Relaxed structures from a DFT study of an ordered monolayer of the silanetriol C12H12O3Si (O-H* + R-Si(OH)3 → O-Si(OH)2R* + H2O, R = biphenyl-4-yl) on β-Si3N4(0001) with 6.0 OH and 6.0 NH per nm²

They can include metastable forms, forms that only their symmetry keeps from distorting, and reference structures, such as a clean host or a free molecule. Many lattices were held, and may come from another functional. Learned potentials proposed many of the starting structures, and made any amorphous part.

A slab (24 C, 32 H, 20 N, 7 O and 17 Si atoms), relaxed in rev-vdW-DF2 with the first 20 atoms held:
100
Lattice="6.5791 3.7984 0 -6.5791 3.7984 0 0 0 42" pbc="T T F"
H 1.971 1.461 1
H 4.328 4.775 1
H 0.28 5.159 1
H -0.657 2.727 1.36
H -3.89 3.005 1.359
H -2.033 5.664 1.36
Si 1.52 2.207 2.197
N -0.203 2.392 2.197
N -4.406 2.779 2.197
N 2.193 3.798 2.197
Si 3.908 4.011 2.197
Si 1.152 5.177 2.197
N -1.97 6.225 2.197
N 1.97 1.372 3.649
Si -1.152 2.42 3.649
Si -3.908 3.586 3.649
N -2.193 3.798 3.649
N 4.406 4.818 3.649
N 0.203 5.205 3.649
Si -1.52 5.389 3.649
Si 1.511 2.205 5.109
N -0.22 2.386 5.112
N -4.394 2.789 5.109
N 2.194 3.796 5.117
Si 3.914 4.008 5.12
Si 1.158 5.182 5.105
N -1.96 6.215 5.113
N 1.963 1.375 6.573
Si -1.162 2.407 6.586
Si -3.906 3.594 6.582
N 4.387 4.814 6.594
N 0.222 5.199 6.563
Si -1.5 5.395 6.586
N -2.188 3.802 6.673
Si 1.525 2.217 8.017
N -0.171 2.381 7.985
N -4.427 2.751 7.984
Si 1.162 5.158 8.016
N -1.961 6.267 7.985
N 2.195 3.786 8.101
Si 3.902 4.009 8.066
H -0.596 2.845 8.798
H -3.805 2.885 8.787
H -1.994 5.706 8.845
O 0.318 5.082 9.439
O 1.927 1.442 9.451
O 4.199 4.751 9.522
H -5.857 4.19 9.739
H 0.035 5.978 9.787
O -0.015 7.565 10.258
H 1.447 4.131 10.42
Si -1.272 0.924 10.736
O -2.54 5.616 10.731
Si 2.417 2.038 10.934
O -0.976 2.536 10.912
H -0.117 2.909 11.208
O 1.732 3.52 11.152
H -1.983 5.645 11.535
H 0.102 6.451 12.228
H -3.184 3.423 12.448
C 4.937 3.937 12.412
C 1.959 1.247 12.564
C -0.747 6.732 12.855
H 3.143 5.01 12.977
H 0.53 2.793 13.109
C -3.927 3.933 13.074
C 3.898 4.285 13.289
C 1.064 1.899 13.437
C -0.895 6.107 14.089
C -4.127 3.495 14.384
H -0.164 5.351 14.392
C 3.77 3.681 14.543
C 0.857 1.458 14.738
H -3.537 2.657 14.763
C -1.922 6.477 14.971
H 2.928 3.95 15.185
C -5.029 4.146 15.243
H 0.124 1.972 15.366
H -1.449 3.879 15.59
H 1.689 5.401 16.212
C -2.042 5.834 16.297
C -1.739 4.471 16.463
C -5.242 3.695 16.634
C 1.463 6.138 16.987
H 3.93 3.84 17.327
H 0.926 1.876 17.406
C 4.136 2.77 17.426
C 0.995 0.812 17.644
C -1.852 3.857 17.709
H -1.637 2.788 17.809
C 1.264 5.714 18.299
H 1.349 4.651 18.543
C -2.541 5.957 18.675
C -2.252 4.599 18.822
C -5.788 4.187 18.956
C 0.927 6.637 19.291
H 3.736 2.751 19.543
H 0.536 1.122 19.726
H -2.349 4.117 19.798
H 0.759 6.305 20.318

A slab (24 C, 32 H, 20 N, 7 O and 17 Si atoms), relaxed in rev-vdW-DF2 with the first 20 atoms held:
100
Lattice="6.5791 3.7984 0 -6.5791 3.7984 0 0 0 42" pbc="T T F"
H 1.971 1.461 1
H 4.328 4.775 1
H 0.28 5.159 1
H -0.657 2.727 1.36
H -3.89 3.005 1.359
H -2.033 5.664 1.36
Si 1.52 2.207 2.197
N -0.203 2.392 2.197
N -4.406 2.779 2.197
N 2.193 3.798 2.197
Si 3.908 4.011 2.197
Si 1.152 5.177 2.197
N -1.97 6.225 2.197
N 1.97 1.372 3.649
Si -1.152 2.42 3.649
Si -3.908 3.586 3.649
N -2.193 3.798 3.649
N 4.406 4.818 3.649
N 0.203 5.205 3.649
Si -1.52 5.389 3.649
Si 1.51 2.204 5.107
N -0.22 2.39 5.11
N -4.394 2.787 5.107
N 2.196 3.794 5.128
Si 3.916 4.008 5.119
Si 1.157 5.18 5.108
N -1.955 6.216 5.115
N 1.962 1.371 6.565
Si -1.161 2.418 6.583
Si -3.911 3.587 6.581
N 4.392 4.818 6.589
N 0.225 5.186 6.568
Si -1.496 5.399 6.591
N -2.193 3.808 6.68
Si 1.527 2.201 8.013
N -0.163 2.403 7.975
N -4.424 2.721 7.973
Si 1.149 5.139 8.04
N -1.95 6.279 7.993
Si 3.921 4.027 8.066
N 2.211 3.773 8.161
H -3.809 2.875 8.776
H -0.556 2.908 8.777
H -1.98 5.688 8.835
O 1.884 1.338 9.391
O 0.282 5.044 9.433
O 4.268 4.832 9.486
H -5.954 4.128 9.725
H -0.02 5.915 9.805
H 2.252 3.794 10.198
O -0.061 7.523 10.326
O -2.429 4.931 10.582
Si -1.302 0.902 10.786
Si 2.627 1.683 10.842
H -2.015 4.069 10.826
O -0.951 2.529 11.014
O 2.502 3.308 11.019
H -0.265 2.719 11.686
H -0.797 5.873 12.051
H -4.329 2.726 12.186
C -4.67 4.856 12.439
C 4.864 3.988 12.469
C -1.321 6.475 12.792
C -4.625 3.523 12.877
H 1.451 3.082 13.064
H -2.555 1.994 13.333
C 1.448 2.026 13.354
C 4.279 4.743 13.5
C -1.592 5.912 14.036
C -4.976 3.182 14.181
H -1.32 4.867 14.213
H 1.635 5.93 14.484
C 1.074 1.682 14.65
C 4.046 4.194 14.76
C 4.369 2.857 15.054
C -5.405 4.157 15.102
H 0.759 2.467 15.343
H 3.636 4.833 15.546
H -0.861 4.621 16.275
C -2.47 6.069 16.387
C -5.712 3.812 16.506
H 2.375 6.07 16.637
H -0.694 1.495 16.738
H 2.444 3.574 16.859
C -1.689 5.005 16.876
C -0.114 0.711 17.233
C 3.09 2.769 17.219
C 1.57 6.587 17.164
C -1.914 4.468 18.142
C 2.864 2.233 18.486
H -1.279 3.653 18.502
C 1.297 6.261 18.491
C -0.392 0.384 18.559
C -2.928 4.979 18.955
H 1.867 5.467 18.98
H -1.181 0.92 19.094
H 2.05 2.625 19.102
C 0.31 6.954 19.194
H -3.111 4.553 19.944
H 0.081 6.69 20.229

A slab (24 C, 32 H, 20 N, 7 O and 17 Si atoms), relaxed in rev-vdW-DF2 with the first 20 atoms held:
100
Lattice="6.5791 3.7984 0 -6.5791 3.7984 0 0 0 42" pbc="T T F"
H 1.971 1.461 1
H 4.328 4.775 1
H 0.28 5.159 1
H -0.657 2.727 1.36
H -3.89 3.005 1.359
H -2.033 5.664 1.36
Si 1.52 2.207 2.197
N -0.203 2.392 2.197
N -4.406 2.779 2.197
N 2.193 3.798 2.197
Si 3.908 4.011 2.197
Si 1.152 5.177 2.197
N -1.97 6.225 2.197
N 1.97 1.372 3.649
Si -1.152 2.42 3.649
Si -3.908 3.586 3.649
N -2.193 3.798 3.649
N 4.406 4.818 3.649
N 0.203 5.205 3.649
Si -1.52 5.389 3.649
Si 1.517 2.202 5.111
N -0.214 2.396 5.109
N -4.407 2.789 5.11
N 2.191 3.798 5.131
Si 3.91 4.01 5.108
Si 1.148 5.181 5.119
N -1.954 6.22 5.109
N 1.997 1.384 6.56
Si -1.148 2.421 6.582
Si -3.921 3.581 6.592
N 4.375 4.841 6.558
N 0.204 5.178 6.588
Si -1.518 5.401 6.589
N -2.198 3.804 6.696
Si 1.558 2.172 8.044
N -0.134 2.35 7.963
N -4.451 2.701 7.98
Si 3.875 4.077 8.021
N -1.98 6.32 7.973
Si 1.125 5.119 8.061
N 2.189 3.773 8.185
H -0.671 2.43 8.827
H -3.829 2.865 8.778
H -2.183 5.697 8.757
O 2.107 1.32 9.369
O 4.305 4.978 9.37
O 0.216 5.196 9.472
H 1.358 0.84 9.813
H -0.015 6.755 9.854
O -1.992 3.911 10.311
H -2.756 4.528 10.27
O 6.443 3.778 10.405
H 2.981 2.975 10.511
Si 4.896 4.255 10.733
Si -0.468 4.352 10.736
O 0.504 3.026 10.808
O 3.842 2.999 10.987
H 0.394 2.475 11.611
C -1.411 1.317 12.38
H 0.555 0.407 12.525
C -0.435 5.09 12.453
H -3.284 2.38 12.628
H 1.7 4.788 12.673
H -2.57 5.367 12.683
C -0.187 1.029 13.03
C -2.347 2.076 13.101
C 0.78 5.119 13.164
C -1.598 5.417 13.172
C 0.083 1.479 14.319
C -2.094 2.486 14.411
C 0.836 5.514 14.5
C -1.543 5.834 14.498
H 1.036 1.216 14.787
H -2.836 3.096 14.933
H 1.797 5.485 15.02
H -2.471 6.138 14.993
C -0.876 2.194 15.051
C -0.326 5.902 15.193
H 1.477 3.084 16.074
C -0.601 2.61 16.443
H -4.821 3.297 16.485
C -0.276 6.358 16.598
C 0.686 3.029 16.827
H -2.295 5.737 17.081
C 0.886 6.949 17.128
H -2.606 2.216 17.156
C -1.608 2.579 17.422
C -1.389 6.226 17.448
C 0.952 3.421 18.138
C -5.643 3.588 18.45
H 1.953 3.769 18.405
C -1.339 2.959 18.736
H -4.734 4.065 18.827
C -1.341 6.664 18.769
C -0.061 3.388 19.099
C -0.179 7.247 19.278
H 4.361 2.74 19.411
H -2.136 2.914 19.485
H 0.144 3.703 20.124
H 6.435 3.803 20.311

A slab (12 C, 22 H, 20 N, 5 O and 16 Si atoms), relaxed in rev-vdW-DF2 with the first 20 atoms held:
75
Lattice="6.5791 3.7984 0 -6.5791 3.7984 0 0 0 42" pbc="T T F"
H 1.971 1.461 1
H 4.328 4.775 1
H 0.28 5.159 1
H -0.657 2.727 1.36
H -3.89 3.005 1.359
H -2.033 5.664 1.36
Si 1.52 2.207 2.197
N -0.203 2.392 2.197
N -4.406 2.779 2.197
N 2.193 3.798 2.197
Si 3.908 4.011 2.197
Si 1.152 5.177 2.197
N -1.97 6.225 2.197
N 1.97 1.372 3.649
Si -1.152 2.42 3.649
Si -3.908 3.586 3.649
N -2.193 3.798 3.649
N 4.406 4.818 3.649
N 0.203 5.205 3.649
Si -1.52 5.389 3.649
Si 1.51 2.204 5.112
N -0.219 2.396 5.104
N -4.395 2.792 5.115
N 2.19 3.798 5.134
Si 3.912 4.003 5.109
Si 1.152 5.189 5.119
N -1.962 6.21 5.113
N 1.95 1.378 6.579
Si -1.156 2.415 6.576
Si -3.917 3.6 6.589
N 4.398 4.812 6.567
N 0.226 5.238 6.588
Si -1.501 5.391 6.59
N -2.198 3.8 6.676
N -0.147 2.462 7.949
Si 1.535 2.235 8.04
N -4.408 2.761 8.043
Si 3.908 4.021 8.03
N -2.009 6.252 7.986
Si 1.128 5.164 8.085
N 2.207 3.813 8.187
H -3.6 2.636 8.67
H -0.576 2.917 8.758
H -2.237 5.648 8.781
H -4.722 4.195 9.207
O 4.431 4.905 9.316
O 1.921 1.371 9.417
O 0.203 5.072 9.434
H -0.307 5.836 9.793
H 0.489 1.7 10.669
Si 4.94 4.711 10.862
O 5.301 3.083 10.965
O -0.336 1.85 11.197
H 2.485 3.32 11.493
C 3.515 5.179 11.946
H -1.012 6.564 11.852
C 2.431 4.285 12.011
H -2.381 3.354 12.54
C -3.198 2.626 12.583
H 0.43 3.907 12.666
C 1.265 4.613 12.693
C -4.362 2.954 13.278
C 1.137 5.851 13.348
H 0.06 0.742 13.753
H -4.426 3.923 13.78
C -0.113 6.199 14.067
C 6.05 3.74 14.209
H -0.619 4.149 14.556
C -0.93 5.194 14.624
C 4.869 4.058 14.879
H -2.024 1.303 14.955
C -2.112 5.515 15.289
C 4.071 3.05 15.42
H -2.723 4.716 15.717
H 3.142 3.302 15.937

A slab (12 C, 22 H, 20 N, 5 O and 16 Si atoms), relaxed in rev-vdW-DF2 with the first 20 atoms held:
75
Lattice="6.5791 3.7984 0 -6.5791 3.7984 0 0 0 42" pbc="T T F"
H 1.971 1.461 1
H 4.328 4.775 1
H 0.28 5.159 1
H -0.657 2.727 1.36
H -3.89 3.005 1.359
H -2.033 5.664 1.36
Si 1.52 2.207 2.197
N -0.203 2.392 2.197
N -4.406 2.779 2.197
N 2.193 3.798 2.197
Si 3.908 4.011 2.197
Si 1.152 5.177 2.197
N -1.97 6.225 2.197
N 1.97 1.372 3.649
Si -1.152 2.42 3.649
Si -3.908 3.586 3.649
N -2.193 3.798 3.649
N 4.406 4.818 3.649
N 0.203 5.205 3.649
Si -1.52 5.389 3.649
Si 1.511 2.203 5.115
N -0.218 2.392 5.109
N -4.398 2.794 5.113
N 2.195 3.795 5.129
Si 3.914 4.006 5.109
Si 1.157 5.183 5.109
N -1.964 6.21 5.114
N 1.952 1.377 6.584
Si -1.157 2.408 6.581
Si -3.913 3.597 6.59
N 4.392 4.816 6.567
N 0.22 5.196 6.57
Si -1.504 5.393 6.588
N -2.191 3.798 6.683
N -0.168 2.406 8.003
N -4.43 2.755 8.01
Si 3.909 4.019 8.041
Si 1.142 5.16 8.035
N -1.97 6.276 7.975
Si 1.55 2.211 8.059
N 2.207 3.802 8.176
H -3.692 2.723 8.724
H -0.496 3.117 8.671
H -1.846 5.775 8.857
H -1.294 1.355 9.396
O 4.345 4.864 9.404
O 0.153 5.072 9.352
O 1.978 1.455 9.474
H -4.805 4.294 9.502
H 3.011 5.216 10.674
H 1.101 2.744 10.925
Si 0.701 5.005 10.941
O 2.2 5.674 10.995
O 0.607 3.431 11.423
H -2.258 5.011 11.574
C -0.409 6.112 11.913
C -1.797 5.904 12.012
H -5.38 3.67 12.428
C 0.122 7.287 12.476
H 2.884 2.852 12.703
C 3.962 3.028 12.661
C -0.697 0.611 13.124
C 4.497 4.199 13.235
H -1.714 3.094 13.447
H -0.246 1.501 13.569
C 3.642 5.173 13.949
C -2.593 2.739 13.991
H 2.188 3.708 14.607
C 2.474 4.763 14.615
C -3.377 3.652 14.695
H -3.089 4.707 14.709
C 1.686 5.678 15.312
C -4.528 3.226 15.362
H 0.783 5.335 15.822
H -5.145 3.942 15.909

A slab (12 C, 22 H, 20 N, 5 O and 16 Si atoms), relaxed in rev-vdW-DF2 with the first 20 atoms held:
75
Lattice="6.5791 3.7984 0 -6.5791 3.7984 0 0 0 42" pbc="T T F"
H 1.971 1.461 1
H 4.328 4.775 1
H 0.28 5.159 1
H -0.657 2.727 1.36
H -3.89 3.005 1.359
H -2.033 5.664 1.36
Si 1.52 2.207 2.197
N -0.203 2.392 2.197
N -4.406 2.779 2.197
N 2.193 3.798 2.197
Si 3.908 4.011 2.197
Si 1.152 5.177 2.197
N -1.97 6.225 2.197
N 1.97 1.372 3.649
Si -1.152 2.42 3.649
Si -3.908 3.586 3.649
N -2.193 3.798 3.649
N 4.406 4.818 3.649
N 0.203 5.205 3.649
Si -1.52 5.389 3.649
Si 1.512 2.203 5.111
N -0.216 2.397 5.105
N -4.399 2.792 5.112
N 2.19 3.798 5.137
Si 3.912 4.004 5.109
Si 1.152 5.188 5.12
N -1.959 6.212 5.113
N 1.964 1.382 6.574
Si -1.156 2.413 6.574
Si -3.911 3.6 6.582
N 4.391 4.815 6.564
N 0.224 5.234 6.598
Si -1.506 5.392 6.592
N -2.194 3.8 6.669
N -0.14 2.454 7.94
Si 1.54 2.22 8.044
N -4.394 2.75 8.027
Si 3.918 4.028 8.036
N -1.996 6.26 7.987
Si 1.148 5.157 8.069
N 2.211 3.802 8.206
H -3.585 2.629 8.654
H -0.632 2.689 8.804
H -2.157 5.672 8.809
H -4.726 4.175 9.203
O 4.42 4.949 9.298
O 1.909 1.349 9.414
O 0.204 5.186 9.452
H 0.638 4.729 10.208
H -0.785 6.348 10.4
H 0.45 1.597 10.718
Si 4.888 4.623 10.865
O 5.172 3.019 11.007
O -0.396 1.795 11.19
H 2.494 3.149 11.562
C 3.434 5.075 11.914
C 2.381 4.142 12.011
H -2.542 3.293 12.449
C -3.331 2.536 12.506
H 0.399 3.709 12.708
C 1.198 4.454 12.681
C -4.507 2.842 13.195
C 1.024 5.708 13.302
H -0.129 0.559 13.703
H -4.597 3.82 13.676
C -0.219 6.018 14.044
C 5.9 3.542 14.178
H -0.638 3.956 14.567
C -0.985 4.99 14.625
C 4.716 3.824 14.857
H 4.364 4.856 14.926
C -2.172 5.272 15.3
C 3.961 2.792 15.418
H -2.746 4.456 15.746
H 3.029 3.014 15.942
